Relaxed structures from a DFT study of O on S's site beside a vacancy of S across the layer in free-standing monolayer 2H-MoS2

They can include metastable forms and reference structures, such as a clean host or a free molecule. Learned potentials proposed many of the starting structures, and made any amorphous part.

A slab (Mo36OS70, charge +1, net moment 1 μB), relaxed in rev-vdW-DF2:
107
Lattice="19.0201 0 0 -9.5101 16.4719 0 0 0 19" pbc="T T F"
S 3.103 1.844 7.94
S 6.324 1.833 7.927
S 9.51 1.832 7.928
S 12.697 1.834 7.926
S 15.919 1.844 7.939
S -1.563 4.509 7.939
S 1.565 4.509 7.94
S 4.752 4.573 7.925
S 7.924 4.574 7.922
S 11.097 4.574 7.922
S 14.269 4.573 7.923
S -3.164 7.305 7.926
S 0.001 7.284 7.939
S 3.166 7.304 7.927
S 6.339 7.32 7.922
S 9.51 7.321 7.922
S 12.682 7.32 7.922
S -4.756 10.065 7.928
S -1.585 10.056 7.932
S 1.586 10.056 7.932
S 4.757 10.065 7.928
S 7.925 10.068 7.922
S 11.096 10.068 7.922
S -6.351 12.824 7.927
S -3.178 12.816 7.933
S 0.001 12.811 7.934
S 3.18 12.816 7.932
S 6.352 12.824 7.927
S 9.511 12.815 7.925
S -7.97 15.607 7.941
S -4.786 15.575 7.94
S -1.593 15.562 7.933
S 1.594 15.562 7.932
S 4.788 15.575 7.94
S 7.972 15.607 7.94
Mo 3.128 0.025 9.513
Mo 6.326 0.009 9.499
Mo 9.511 0.004 9.496
Mo 12.696 0.01 9.498
Mo 15.894 0.025 9.512
Mo 0.001 0.062 9.509
Mo -1.53 2.714 9.508
Mo 1.531 2.713 9.509
Mo 4.733 2.747 9.494
Mo 7.918 2.747 9.493
Mo 11.103 2.747 9.493
Mo 14.288 2.747 9.493
Mo 0.001 5.44 9.512
Mo 3.161 5.47 9.494
Mo 6.339 5.49 9.491
Mo 9.511 5.49 9.49
Mo 12.682 5.489 9.49
Mo 15.86 5.47 9.493
Mo -1.585 8.218 9.498
Mo 1.587 8.218 9.498
Mo 4.754 8.228 9.493
Mo 7.925 8.236 9.49
Mo 11.096 8.236 9.49
Mo 14.268 8.228 9.493
Mo -3.173 10.979 9.496
Mo 0.001 10.974 9.498
Mo 3.174 10.979 9.496
Mo 6.346 10.986 9.493
Mo 9.511 10.982 9.491
Mo 12.675 10.986 9.493
Mo -4.77 13.735 9.499
Mo -1.59 13.729 9.499
Mo 1.591 13.73 9.498
Mo 4.772 13.735 9.498
Mo 7.939 13.744 9.494
Mo 11.083 13.744 9.494
O 0.001 1.83 10.471
S 6.327 1.839 11.064
S 9.511 1.835 11.06
S 12.695 1.839 11.063
S 3.12 1.855 11.078
S 15.901 1.855 11.078
S -1.581 4.52 11.077
S 1.582 4.519 11.078
S 4.754 4.575 11.059
S 7.925 4.577 11.06
S 11.097 4.577 11.06
S 14.267 4.574 11.058
S -3.17 7.304 11.063
S 0.001 7.298 11.065
S 3.171 7.304 11.064
S 6.341 7.319 11.06
S 9.511 7.32 11.058
S 12.68 7.319 11.06
S -4.759 10.063 11.06
S -1.587 10.056 11.063
S 1.588 10.057 11.063
S 4.76 10.063 11.06
S 7.927 10.066 11.06
S 11.094 10.065 11.06
S -6.354 12.819 11.065
S -3.178 12.813 11.063
S 0.001 12.811 11.063
S 3.18 12.814 11.063
S 6.355 12.819 11.064
S 9.511 12.812 11.06
S -7.971 15.588 11.078
S -4.774 15.568 11.066
S -1.591 15.563 11.063
S 1.593 15.563 11.063
S 4.775 15.568 11.065
S 7.973 15.587 11.078

A slab (Mo36OS70), relaxed in rev-vdW-DF2:
107
Lattice="19.0201 0 0 -9.5101 16.4719 0 0 0 19" pbc="T T F"
S 3.073 1.836 7.94
S 6.31 1.834 7.93
S 9.51 1.832 7.928
S 12.71 1.834 7.929
S 15.947 1.836 7.939
S -1.541 4.489 7.939
S 1.542 4.489 7.94
S 4.738 4.566 7.926
S 7.919 4.573 7.924
S 11.101 4.573 7.924
S 14.282 4.566 7.925
S -3.158 7.294 7.929
S 0 7.286 7.937
S 3.158 7.293 7.93
S 6.334 7.317 7.925
S 9.51 7.321 7.923
S 12.686 7.317 7.924
S -4.757 10.065 7.929
S -1.585 10.056 7.932
S 1.585 10.056 7.932
S 4.757 10.065 7.929
S 7.925 10.073 7.924
S 11.095 10.073 7.924
S -6.358 12.836 7.93
S -3.179 12.817 7.932
S 0 12.811 7.932
S 3.179 12.816 7.932
S 6.358 12.836 7.929
S 9.51 12.831 7.926
S -7.978 15.638 7.94
S -4.785 15.574 7.937
S -1.594 15.562 7.932
S 1.594 15.562 7.931
S 4.785 15.574 7.936
S 7.979 15.638 7.939
Mo 3.128 0.025 9.508
Mo 6.323 0.007 9.497
Mo 9.51 0.003 9.495
Mo 12.698 0.007 9.496
Mo 15.893 0.025 9.507
Mo 0 0.138 9.503
Mo -1.466 2.676 9.503
Mo 1.466 2.677 9.504
Mo 4.713 2.745 9.497
Mo 7.913 2.745 9.492
Mo 11.108 2.745 9.492
Mo 14.307 2.745 9.496
Mo 0 5.442 9.508
Mo -3.148 5.455 9.496
Mo 3.148 5.454 9.497
Mo 6.33 5.485 9.492
Mo 9.51 5.489 9.49
Mo 12.69 5.485 9.491
Mo -4.748 8.225 9.492
Mo -1.583 8.217 9.497
Mo 1.583 8.217 9.497
Mo 4.748 8.225 9.493
Mo 7.923 8.237 9.49
Mo 11.097 8.237 9.49
Mo -6.346 10.992 9.492
Mo -3.173 10.98 9.495
Mo 0 10.976 9.497
Mo 3.173 10.98 9.495
Mo 6.346 10.992 9.492
Mo 9.51 10.993 9.492
Mo -4.77 13.738 9.497
Mo -1.59 13.729 9.497
Mo 1.59 13.729 9.497
Mo 4.77 13.738 9.496
Mo -7.946 13.763 9.496
Mo 7.946 13.763 9.496
O 0 1.83 10.648
S 3.089 1.849 11.077
S 6.315 1.837 11.061
S 9.51 1.835 11.057
S 12.706 1.837 11.059
S 15.93 1.849 11.076
S -1.561 4.497 11.076
S 1.56 4.497 11.077
S 4.741 4.568 11.061
S 7.92 4.574 11.058
S 11.1 4.574 11.058
S 14.279 4.567 11.06
S -3.164 7.295 11.06
S 0 7.296 11.063
S 3.163 7.295 11.061
S 6.337 7.317 11.058
S 9.51 7.321 11.057
S 12.684 7.317 11.058
S -4.759 10.064 11.058
S -1.587 10.057 11.061
S 1.587 10.057 11.061
S 4.759 10.064 11.058
S 7.926 10.071 11.058
S 11.094 10.071 11.058
S -6.359 12.83 11.06
S -3.179 12.814 11.061
S 0 12.812 11.061
S 3.179 12.815 11.061
S 6.359 12.83 11.06
S 9.51 12.828 11.061
S -7.981 15.617 11.076
S -4.777 15.569 11.063
S -1.592 15.563 11.061
S 1.592 15.563 11.06
S 4.777 15.57 11.062
S 7.981 15.617 11.076

A slab (Mo36OS70, charge -1, net moment 1 μB), relaxed in rev-vdW-DF2:
107
Lattice="19.0201 0 0 -9.5101 16.4719 0 0 0 19" pbc="T T F"
S 3.093 1.826 7.929
S 6.315 1.831 7.925
S 9.51 1.83 7.922
S 12.705 1.832 7.925
S 15.928 1.829 7.931
S 4.736 4.56 7.926
S 7.919 4.57 7.918
S 11.101 4.571 7.918
S 14.283 4.56 7.928
S -3.157 7.284 7.92
S 0 7.276 7.923
S 3.156 7.284 7.919
S 6.334 7.314 7.913
S 9.51 7.321 7.911
S 12.686 7.315 7.914
S -4.756 10.065 7.913
S -1.584 10.051 7.914
S 1.584 10.051 7.913
S 4.756 10.064 7.912
S 7.925 10.078 7.907
S 11.095 10.078 7.907
S -6.355 12.844 7.914
S -3.175 12.815 7.916
S 0 12.809 7.916
S 3.175 12.815 7.915
S 6.356 12.844 7.913
S 9.51 12.847 7.907
S -4.774 15.572 7.928
S -1.591 15.56 7.921
S 1.591 15.56 7.921
S 4.775 15.573 7.927
S -7.967 15.659 7.921
S 7.971 15.66 7.922
S -1.553 4.458 7.951
S 1.552 4.456 7.951
Mo 3.149 0.023 9.503
Mo 6.331 0.002 9.49
Mo 9.51 -0.002 9.487
Mo 12.69 0.002 9.49
Mo 15.872 0.024 9.502
Mo 0.003 0.176 9.471
Mo -1.517 2.648 9.535
Mo 1.515 2.642 9.53
Mo 4.725 2.738 9.498
Mo 7.916 2.742 9.487
Mo 11.104 2.742 9.487
Mo 14.295 2.739 9.499
Mo 0 5.437 9.496
Mo 3.15 5.452 9.497
Mo 6.332 5.485 9.484
Mo 9.51 5.49 9.481
Mo 12.688 5.485 9.485
Mo 15.869 5.453 9.498
Mo -4.747 8.226 9.479
Mo -1.581 8.215 9.482
Mo 1.581 8.215 9.481
Mo 4.747 8.226 9.478
Mo 7.923 8.242 9.475
Mo 11.097 8.242 9.475
Mo -6.345 10.998 9.474
Mo -3.17 10.978 9.478
Mo 0 10.972 9.479
Mo 3.17 10.978 9.477
Mo 6.345 10.998 9.473
Mo 9.51 11.002 9.471
Mo -4.762 13.737 9.483
Mo -1.587 13.725 9.483
Mo 1.587 13.725 9.483
Mo 4.763 13.737 9.482
Mo -7.944 13.775 9.479
Mo 7.944 13.775 9.478
O 0 1.84 10.648
S 7.922 4.576 11.05
S -3.162 7.3 11.05
S 0 7.291 11.047
S 3.162 7.299 11.048
S 6.337 7.323 11.044
S 9.51 7.327 11.042
S 12.683 7.323 11.045
S -4.759 10.067 11.04
S -1.585 10.054 11.043
S 1.586 10.054 11.043
S 4.759 10.067 11.039
S 7.927 10.08 11.038
S 11.092 10.08 11.038
S -6.36 12.836 11.042
S -3.175 12.809 11.046
S 0 12.804 11.046
S 3.176 12.809 11.045
S 6.36 12.836 11.041
S 9.51 12.84 11.039
S 3.125 1.835 11.091
S 6.326 1.831 11.057
S 9.51 1.83 11.051
S 12.693 1.831 11.058
S 15.893 1.833 11.093
S -1.558 4.517 11.081
S 1.557 4.514 11.078
S 4.745 4.568 11.057
S 11.097 4.576 11.05
S 14.274 4.569 11.059
S -7.98 15.626 11.056
S -4.766 15.56 11.058
S -1.588 15.555 11.052
S 1.588 15.554 11.052
S 4.767 15.56 11.057
S 7.98 15.626 11.056

A slab (Mo36OS70, charge -2, net moment 2 μB), relaxed in rev-vdW-DF2:
107
Lattice="19.0201 0 0 -9.5101 16.4719 0 0 0 19" pbc="T T F"
S 3.066 1.836 7.937
S 6.307 1.829 7.92
S 9.511 1.83 7.916
S 12.714 1.829 7.922
S 15.954 1.836 7.94
S -1.539 4.482 7.939
S 1.538 4.482 7.938
S 4.726 4.559 7.925
S 7.915 4.57 7.914
S 11.105 4.57 7.916
S 14.294 4.558 7.928
S -3.153 7.292 7.921
S 0 7.291 7.927
S 3.152 7.292 7.92
S 6.331 7.315 7.914
S 9.51 7.321 7.913
S 12.689 7.314 7.916
S -4.755 10.066 7.916
S -1.584 10.058 7.914
S 1.584 10.058 7.914
S 4.755 10.066 7.916
S 7.926 10.077 7.915
S 11.094 10.077 7.915
S -6.356 12.841 7.921
S -3.176 12.815 7.914
S 0 12.811 7.913
S 3.177 12.816 7.915
S 6.356 12.841 7.922
S 9.51 12.844 7.927
S -7.982 15.643 7.939
S -4.781 15.571 7.926
S -1.591 15.56 7.914
S 1.593 15.56 7.915
S 4.781 15.572 7.929
S 7.983 15.644 7.94
Mo 3.142 0.016 9.502
Mo 15.878 0.016 9.504
Mo 0.001 0.112 9.529
Mo -1.489 2.689 9.53
Mo 1.488 2.688 9.527
Mo 4.714 2.738 9.494
Mo 7.913 2.741 9.479
Mo 11.107 2.741 9.481
Mo 14.305 2.738 9.497
Mo -3.144 5.459 9.497
Mo 0 5.458 9.502
Mo 3.143 5.459 9.495
Mo 6.327 5.483 9.481
Mo 9.51 5.486 9.478
Mo 12.693 5.483 9.483
Mo -4.745 8.228 9.48
Mo -1.578 8.228 9.485
Mo 1.578 8.228 9.484
Mo 4.745 8.228 9.479
Mo 7.922 8.238 9.477
Mo 11.098 8.238 9.478
Mo -6.342 10.994 9.48
Mo -3.168 10.982 9.478
Mo 0 10.979 9.479
Mo 3.168 10.982 9.478
Mo 6.342 10.994 9.48
Mo 9.51 10.997 9.483
Mo -4.758 13.736 9.484
Mo -1.587 13.727 9.479
Mo 1.587 13.727 9.479
Mo 4.759 13.736 9.486
Mo -7.939 13.765 9.496
Mo 7.939 13.765 9.497
Mo -3.18 16.47 9.484
Mo 0 16.469 9.479
Mo 3.18 16.47 9.486
O 0 1.831 10.648
S 6.319 1.83 11.049
S 9.509 1.829 11.042
S 7.919 4.571 11.043
S 11.1 4.571 11.044
S 3.159 7.303 11.049
S 6.333 7.317 11.043
S 9.51 7.321 11.041
S 12.686 7.318 11.044
S -4.754 10.066 11.042
S -1.584 10.064 11.046
S 1.585 10.064 11.045
S 4.754 10.066 11.042
S 7.924 10.072 11.044
S 11.096 10.073 11.044
S -3.171 12.812 11.046
S 0 12.811 11.044
S 3.171 12.812 11.046
S -1.587 15.557 11.045
S 1.586 15.557 11.046
S 3.118 1.827 11.084
S 12.7 1.829 11.052
S 15.902 1.827 11.087
S -1.556 4.532 11.086
S 1.557 4.531 11.084
S 4.738 4.566 11.052
S 14.281 4.566 11.054
S -3.159 7.304 11.051
S 0 7.308 11.053
S -6.349 12.829 11.05
S 6.35 12.829 11.051
S 9.51 12.83 11.054
S -7.948 15.603 11.085
S -4.765 15.563 11.053
S 4.765 15.562 11.055
S 7.949 15.603 11.087
